Relaxed crystal structures

SrBi2Se4 (R-3m), relaxed in vdW-DF-cx:
{"group": "R-3m", "cell": {"a": 4.218, "c": 39.436}, "sites": [["Sr", "3a", 0, 0, 0], ["Bi", "6c", 0, 0, 0.4291], ["Se", "6c", 0, 0, 0.1344], ["Se", "6c", 0, 0, 0.2865]]}

SrBi2Se4 (Pnma), relaxed in r2SCAN+rVV10:
{"group": "Pnma", "cell": {"a": 12.78, "b": 4.192, "c": 15.246}, "sites": [["Sr", "4c", 0.763, 0.25, 0.6688], ["Bi", "4c", 0.4174, 0.25, 0.0968], ["Bi", "4c", 0.4396, 0.25, 0.6108], ["Se", "4c", 0.2017, 0.25, 0.1765], ["Se", "4c", 0.1298, 0.25, 0.4593], ["Se", "4c", 0.5373, 0.25, 0.7834], ["Se", "4c", 0.4021, 0.25, 0.4219]]}

SrBi2Se4 (Pnma), relaxed in r2SCAN+rVV10:
{"group": "Pnma", "cell": {"a": 14.075, "b": 4.181, "c": 14.072}, "sites": [["Sr", "4c", 0.3727, 0.25, 0.4021], ["Bi", "4c", 0.1578, 0.25, 0.1837], ["Bi", "4c", 0.1001, 0.25, 0.5771], ["Se", "4c", 0.2557, 0.25, 0.0119], ["Se", "4c", 0.2055, 0.25, 0.7523], ["Se", "4c", 0.03, 0.25, 0.3737], ["Se", "4c", 0.461, 0.25, 0.607]]}
